Relaxed structures: Cu(001) on Y2SiO5(−111) (X2 oxyorthosilicate structure)

The metal film is strained to fit the substrate, and the learned potential PET-MAD placed it. DFT then relaxed the substrate's upper half and the film's two nearest planes, with the rest of the film rigid.

The substrate's slab alone (40 O, 8 Si and 16 Y atoms), relaxed in r2SCAN+rVV10:
64
Lattice="0.0849 7.9403 0 -9.5375 0 0 0 0 28.9924" pbc="T T F"
O -7.999 5.93 5.5
O -3.49 0.671 5.676
Y -0.515 5.414 5.823
Y -7.879 0.114 6.346
O -2.186 4.026 6.317
O -5.55 6.91 6.27
Si -4.835 0.364 6.511
O -6.074 1.439 6.547
O -0.557 7.296 6.732
O -9.173 1.95 7.126
Y -6.557 5.156 7.059
Y -1.949 1.122 7.151
O -4.619 4.204 7.642
O -9.205 4.611 7.642
Si -2.986 4.218 7.715
O -4.214 0.438 8.06
Si -8.74 3.123 8.179
O -7.638 6.921 8.176
O -7.147 3.366 8.405
O -2.463 5.534 8.537
O -2.709 2.829 8.592
Y -5.153 2.339 9.008
Y -0.366 6.321 9.042
O -1.608 0.215 9.237
O -9.395 2.911 9.652
Si -7.025 7.272 9.664
O -6.86 0.904 9.85
Y -3.55 7.168 9.813
O -5.685 6.387 9.869
Y -1.734 2.018 10.497
O -8.217 6.623 10.564
O -3.86 1.212 10.728
O -5.663 3.31 10.955
O -1.204 5.733 11.053
Y -7.746 2.47 11.176
O -3.724 6.05 11.824
O -2.669 3.578 11.857
Y -5.872 5.274 11.891
O -0.096 1.584 12.039
Si -2.392 5.146 12.003
O -7.893 4.273 12.459
Y -9.06 6.092 12.638
Y -4.352 2.152 12.701
O -6.778 1.659 13.092
O -6.968 6.894 13.172
O -2.35 1.119 13.27
Si -0.756 1.363 13.505
O -1.756 5.511 13.479
O -5.298 4.053 13.631
Si -6.519 0.275 13.98
O -0.213 7.811 14.038
O -4.886 0.275 14.058
Y -7.553 3.36 14.539
O -0.333 2.531 14.566
Y -2.853 7.269 14.61
O -8.865 5.122 14.959
O -3.432 3.04 15.121
Si -4.666 4.121 15.174
Y -1.621 4.372 15.322
O -7.326 0.487 15.371
O -3.85 5.508 15.404
Y -8.901 7.012 15.854
O -6.008 3.819 16.015
O -1.418 6.498 16.172

The strained film alone (48 Cu atoms), relaxed in r2SCAN+rVV10:
48
Lattice="0.0849 7.9403 0 -9.5375 0 0 0 0 28.9924" pbc="T T F"
Cu -8.52 1.086 18.509
Cu -6.135 1.086 18.509
Cu -3.751 1.086 18.509
Cu -1.367 1.086 18.509
Cu -8.492 3.733 18.509
Cu -6.107 3.733 18.509
Cu -3.723 3.733 18.509
Cu -1.338 3.733 18.509
Cu -8.463 6.38 18.509
Cu -6.079 6.38 18.509
Cu -3.694 6.38 18.509
Cu -1.31 6.38 18.509
Cu -7.315 2.41 20.25
Cu -4.931 2.41 20.25
Cu -2.546 2.41 20.25
Cu -0.162 2.41 20.25
Cu -7.287 5.056 20.25
Cu -4.902 5.056 20.25
Cu -2.518 5.056 20.25
Cu -0.133 5.056 20.25
Cu -7.258 7.703 20.25
Cu -4.874 7.703 20.25
Cu -2.49 7.703 20.25
Cu -0.105 7.703 20.25
Cu -8.522 1.087 22.067
Cu -6.138 1.087 22.067
Cu -3.754 1.087 22.067
Cu -1.369 1.087 22.067
Cu -8.494 3.734 22.067
Cu -6.11 3.734 22.067
Cu -3.725 3.734 22.067
Cu -1.341 3.734 22.067
Cu -8.466 6.381 22.067
Cu -6.081 6.381 22.067
Cu -3.697 6.381 22.067
Cu -1.313 6.381 22.067
Cu -7.316 2.411 23.847
Cu -4.932 2.411 23.847
Cu -2.547 2.411 23.847
Cu -0.163 2.411 23.847
Cu -7.288 5.058 23.847
Cu -4.903 5.058 23.847
Cu -2.519 5.058 23.847
Cu -0.135 5.058 23.847
Cu -7.26 7.704 23.847
Cu -4.875 7.704 23.847
Cu -2.491 7.704 23.847
Cu -0.106 7.704 23.847
